Relaxed structures from a DFT study of a free-standing (112) film of 8 cation layers cut from tetragonal (P42/nmc) ZrO2; indexed on a 3.6 × 3.6 × 5.2 Å cell, with 1 NH3 taken up on each face per 37 Å² cell

They can include metastable forms, forms that only their symmetry keeps from distorting, and reference structures, such as a clean host or a free molecule. Many lattices were held, and may come from another functional. Learned potentials proposed many of the starting structures, and made any amorphous part.

A film (6 H, 2 N, 32 O and 16 Zr atoms), relaxed in r2SCAN+rVV10:
56
Lattice="5.0837 0 0 0 7.2749 0 0 0 31.9" pbc="T T F"
H 2.238 6.95 6.987
H 3.441 0.761 7.215
N 2.823 0.112 7.692
H 3.378 5.622 7.96
O 3.323 4.692 8.274
O 1.057 2.211 9.442
Zr 2.266 0.538 9.665
Zr 2.285 3.916 9.722
O 3.507 2.23 9.783
O 1.288 5.9 9.852
O 3.71 0.042 11.09
Zr 4.905 2.205 11.193
O 3.619 4.33 11.365
O 1.053 3.845 11.505
Zr 0.072 5.856 11.515
O 1.141 0.623 11.615
O 3.906 2.077 12.987
O 1.421 5.794 13.066
Zr 2.545 0.442 13.244
Zr 2.563 4.058 13.239
O 3.932 6.076 13.398
O 1.488 2.356 13.595
O 1.279 0.26 14.896
O 3.862 3.921 14.862
Zr 0.037 2.282 15.024
Zr 0.016 5.913 15.097
O 3.803 0.67 15.204
O 1.313 4.311 15.204
O 1.229 2.131 16.719
O 3.816 5.779 16.716
Zr 2.53 0.529 16.837
Zr 2.51 4.155 16.904
O 1.261 6.181 17.032
O 3.753 2.505 17.092
O 1.046 4.086 18.324
O 3.681 0.34 18.549
Zr 5.065 2.383 18.696
Zr 0.003 6.001 18.678
O 1.12 0.653 18.86
O 3.711 4.387 18.942
O 1.362 5.827 20.32
Zr 2.463 0.597 20.424
O 1.512 2.612 20.416
O 4.018 2.1 20.548
Zr 2.715 4.272 20.737
O 3.865 6.397 20.901
O 1.197 0.561 22.074
O 4.113 4.186 22.142
Zr 0.264 2.545 22.194
Zr 0.253 5.923 22.304
O 1.478 4.263 22.494
N 4.335 1.846 23.835
O 4.801 6.228 24.172
H 4.409 0.939 24.288
H 3.618 2.397 24.296
H 4.533 5.685 24.913

A film (6 H, 2 N, 32 O and 16 Zr atoms), relaxed in r2SCAN+rVV10:
56
Lattice="5.0837 0 0 0 7.2749 0 0 0 31.9" pbc="T T F"
H 3.102 0.769 7.007
H 4.027 4.053 7.623
H 3.232 5.508 7.63
O 2.83 0.216 7.739
N 3.307 4.601 8.082
O 1.076 2.178 9.419
Zr 2.3 0.517 9.61
Zr 2.291 3.895 9.719
O 3.526 2.255 9.772
O 1.356 5.88 9.84
O 3.773 0.042 11.011
Zr 4.923 2.171 11.179
O 3.62 4.34 11.367
O 1.043 3.829 11.496
Zr 0.09 5.843 11.489
O 1.191 0.614 11.594
O 3.92 2.054 12.97
O 1.431 5.787 13.054
Zr 2.546 0.438 13.239
Zr 2.57 4.057 13.217
O 3.952 6.099 13.367
O 1.5 2.355 13.588
O 3.876 3.93 14.829
O 1.286 0.259 14.883
Zr 0.042 2.285 15.008
Zr 0.016 5.911 15.08
O 3.812 0.669 15.201
O 1.318 4.311 15.196
O 1.229 2.132 16.708
O 3.818 5.775 16.703
Zr 2.53 0.531 16.823
Zr 2.505 4.157 16.897
O 1.261 6.183 17.02
O 3.755 2.513 17.074
O 1.043 4.088 18.315
O 3.679 0.345 18.535
Zr 5.061 2.383 18.686
Zr 0 6.003 18.662
O 1.117 0.654 18.848
O 3.709 4.389 18.932
O 1.358 5.829 20.307
Zr 2.458 0.599 20.411
O 1.506 2.614 20.405
O 4.013 2.102 20.538
Zr 2.71 4.273 20.725
O 3.859 6.4 20.89
O 1.193 0.563 22.062
O 4.108 4.188 22.131
Zr 0.26 2.548 22.187
Zr 0.249 5.926 22.291
O 1.474 4.266 22.484
N 4.334 1.851 23.831
O 4.801 6.232 24.161
H 4.409 0.943 24.282
H 3.619 2.401 24.294
H 4.522 5.683 24.893

A film (6 H, 2 N, 32 O and 16 Zr atoms), relaxed in r2SCAN+rVV10:
56
Lattice="5.0837 0 0 0 7.2749 0 0 0 31.9" pbc="T T F"
H 1.963 4.404 6.999
H 1.078 0.41 7.586
H 1.873 1.865 7.602
O 2.256 3.849 7.722
N 1.796 0.956 8.051
O 4.016 5.81 9.4
Zr 2.79 4.15 9.592
Zr 2.802 0.251 9.694
O 1.565 5.888 9.748
O 3.732 2.238 9.822
O 1.315 3.676 10.99
Zr 0.17 5.803 11.158
O 1.469 0.696 11.343
O 4.046 0.184 11.479
Zr 5 2.199 11.471
O 3.898 4.249 11.576
O 3.657 2.144 13.033
O 1.165 5.684 12.953
Zr 2.52 0.414 13.195
Zr 2.544 4.069 13.22
O 1.135 2.457 13.344
O 3.584 5.986 13.576
O 1.206 0.293 14.8
O 3.805 3.889 14.863
Zr 5.053 5.915 14.99
Zr 5.074 2.264 15.062
O 3.768 0.667 15.177
O 1.277 4.291 15.179
O 1.265 2.125 16.692
O 3.861 5.758 16.694
Zr 2.562 4.157 16.797
Zr 2.587 0.512 16.878
O 3.825 2.534 17.003
O 1.326 6.15 17.031
O 4.044 0.439 18.299
O 1.397 3.998 18.497
Zr 0.012 2.352 18.651
Zr 0.03 6.006 18.654
O 3.973 4.273 18.831
O 1.378 0.718 18.906
O 3.687 2.171 20.28
Zr 2.622 4.211 20.381
O 3.601 6.222 20.387
O 1.085 5.741 20.53
Zr 2.37 0.586 20.703
O 1.172 2.753 20.8
O 3.837 4.17 22.044
O 0.972 0.565 22.113
Zr 4.815 2.257 22.227
Zr 4.835 6.152 22.169
O 3.607 0.582 22.452
O 0.792 5.378 23.615
H 0.847 4.447 23.929
N 0.286 2.687 24.198
H 0.901 2.037 24.678
H 4.786 3.129 24.901

A film (6 H, 2 N, 32 O and 16 Zr atoms), relaxed in r2SCAN+rVV10:
56
Lattice="5.0837 0 0 0 7.2749 0 0 0 31.9" pbc="T T F"
H 1.961 4.401 7.016
H 1.064 0.409 7.618
H 1.856 1.865 7.628
O 2.252 3.848 7.742
N 1.782 0.957 8.079
O 4.01 5.811 9.419
Zr 2.785 4.151 9.612
Zr 2.796 0.253 9.717
O 3.728 2.239 9.841
O 1.559 5.889 9.77
O 1.312 3.677 11.014
Zr 0.164 5.804 11.178
O 1.466 0.698 11.365
O 4.043 0.187 11.498
Zr 4.995 2.201 11.49
O 3.894 4.249 11.595
O 1.162 5.688 12.971
O 3.652 2.147 13.052
Zr 2.515 0.416 13.217
Zr 2.538 4.071 13.24
O 1.132 2.455 13.367
O 3.581 5.988 13.59
O 1.209 0.287 14.83
O 3.8 3.892 14.882
Zr 5.044 5.918 15.006
Zr 5.069 2.268 15.08
O 3.767 0.67 15.194
O 1.274 4.3 15.199
O 1.266 2.133 16.702
O 3.857 5.763 16.707
Zr 2.556 4.164 16.821
Zr 2.581 0.514 16.897
O 3.824 2.54 17.019
O 1.331 6.145 17.072
O 4.046 0.444 18.311
O 1.408 3.978 18.535
Zr 0.003 2.359 18.659
Zr 0.027 6.013 18.685
O 3.972 4.285 18.847
O 1.381 0.745 18.929
O 3.73 2.184 20.305
Zr 2.63 4.231 20.409
O 3.581 6.245 20.401
O 1.074 5.734 20.538
Zr 2.376 0.63 20.723
O 1.229 2.755 20.887
O 0.98 0.545 22.131
O 3.897 4.195 22.059
Zr 4.827 6.18 22.185
Zr 4.839 2.281 22.288
O 3.614 0.623 22.481
N 0.753 5.485 23.829
O 0.292 2.59 24.156
H 0.68 4.577 24.28
H 1.467 6.037 24.293
H 0.588 2.043 24.884

A film (6 H, 2 N, 32 O and 16 Zr atoms), relaxed in r2SCAN+rVV10:
56
Lattice="5.0837 0 0 0 7.2749 0 0 0 32.3" pbc="T T F"
H 2.788 4.017 7.014
H 0.87 0.381 7.921
H 1.645 1.848 7.945
O 2.445 3.787 7.876
N 1.564 0.944 8.401
O 3.914 5.793 9.625
Zr 2.665 4.098 9.799
O 1.452 5.821 9.947
Zr 2.677 0.173 9.958
O 3.54 2.139 10.153
O 0.955 3.571 10.856
Zr 0.058 5.703 11.366
O 1.328 0.511 11.62
Zr 4.98 2.061 11.626
O 3.892 0.073 11.805
O 3.579 4.33 11.8
O 0.888 5.244 13.207
O 3.771 2.198 13.284
O 1.238 2.426 13.447
Zr 2.518 0.508 13.475
Zr 2.576 4.053 13.604
O 3.32 5.998 14.096
O 0.725 0.235 14.573
Zr 0.006 2.183 15.132
Zr 0.034 5.713 15.199
O 3.833 3.868 15.324
O 3.269 1.07 15.448
O 1.288 4.033 15.484
O 0.765 1.632 16.935
O 3.853 6.014 16.893
O 1.302 6.181 17.02
Zr 2.575 4.323 17.158
Zr 2.595 0.558 17.301
O 3.32 2.527 17.752
O 0.769 4.022 18.264
Zr 0.035 5.997 18.721
Zr 0.057 2.199 18.853
O 3.857 0.382 19.003
O 3.307 4.892 19.118
O 1.313 0.513 19.175
O 3.852 2.528 20.532
O 0.8 5.505 20.563
O 1.291 2.652 20.662
Zr 2.571 0.845 20.963
Zr 2.557 4.343 20.963
O 3.33 6.313 21.437
O 0.876 0.533 22.247
Zr 5.039 2.533 22.284
Zr 0.031 5.876 22.417
O 3.852 4.183 22.529
O 3.424 1.458 22.769
O 1.228 4.289 22.817
H 3.522 0.16 23.934
H 3.15 5.862 24.419
N 3.896 6.55 24.354
H 4.241 6.743 25.286
